Relaxed crystal structures

Sn2OIF (Cmme), relaxed in r2SCAN+rVV10:
{"group": "Cmme", "cell": {"a": 5.745, "b": 13.135, "c": 5.775}, "sites": [["Sn", "8m", 0, 0.0926, 0.216], ["O", "4a", 0.25, 0, 0], ["I", "4g", 0, 0.25, 0.7558], ["F", "4b", 0.25, 0, 0.5]]}

MgSnO3 (R3c), relaxed in r2SCAN+rVV10:
{"group": "R3c", "cell": {"a": 5.227, "c": 13.996}, "sites": [["Mg", "6a", 0, 0, 0.286], ["Sn", "6a", 0, 0, -0.0047], ["O", "18b", 0.0351, 0.3638, 0.0601]]}

CaSnO3 (R3c), relaxed in r2SCAN+rVV10:
{"group": "R3c", "cell": {"a": 5.601, "c": 13.835}, "sites": [["Ca", "6a", 0, 0, 0.283], ["Sn", "6a", 0, 0, 0.0138], ["O", "18b", 0.0793, 0.3463, 0.0879]]}

CaMgSn2O6 (R3), relaxed in r2SCAN+rVV10:
{"group": "R3", "cell": {"a": 5.415, "c": 14.072}, "sites": [["Mg", "3a", 0, 0, 0.291], ["Ca", "3a", 0, 0, 0.7722], ["Sn", "3a", 0, 0, -0.0045], ["Sn", "3a", 0, 0, 0.5004], ["O", "9b", 0.0785, 0.3593, 0.065], ["O", "9b", 0.6512, 0.9639, 0.5697]]}

CsSn2O2F5 (Cmmm), relaxed in r2SCAN+rVV10:
{"group": "Cmmm", "cell": {"a": 13.21, "b": 3.994, "c": 6.962}, "sites": [["Cs", "2c", 0.5, 0, 0.5], ["Sn", "4g", 0.1563, 0, 0], ["O", "4g", 0.3143, 0, 0], ["F", "2a", 0, 0, 0], ["F", "8o", 0.1324, 0, 0.2757]]}

NaSn2O2F5 (C2/m), relaxed in r2SCAN+rVV10:
{"group": "C2/m", "cell": {"a": 13.191, "b": 3.957, "c": 8.232, "beta": 130.68}, "sites": [["Na", "2d", 0, 0.5, 0.5], ["Sn", "4i", 0.1565, 0, 0.0032], ["O", "4i", 0.3197, 0, 0.0109], ["F", "2a", 0, 0, 0], ["F", "4i", 0.2752, 0, 0.3129], ["F", "4i", 0.9794, 0, 0.3105]]}

CaSnO3 (R-3), relaxed in r2SCAN+rVV10:
{"group": "R-3", "cell": {"a": 5.492, "c": 15.221}, "sites": [["Ca", "6c", 0, 0, 0.3625], ["Sn", "6c", 0, 0, 0.1542], ["O", "18f", 0.3135, 0.0356, 0.243]]}

SrSnO3 (Imma), relaxed in r2SCAN+rVV10:
{"group": "Imma", "cell": {"a": 5.699, "b": 8.026, "c": 5.75}, "sites": [["Sr", "4e", 0, 0.25, 0.507], ["Sn", "4a", 0, 0, 0], ["O", "4e", 0, 0.25, 0.0735], ["O", "8g", 0.25, 0.9598, 0.25]]}
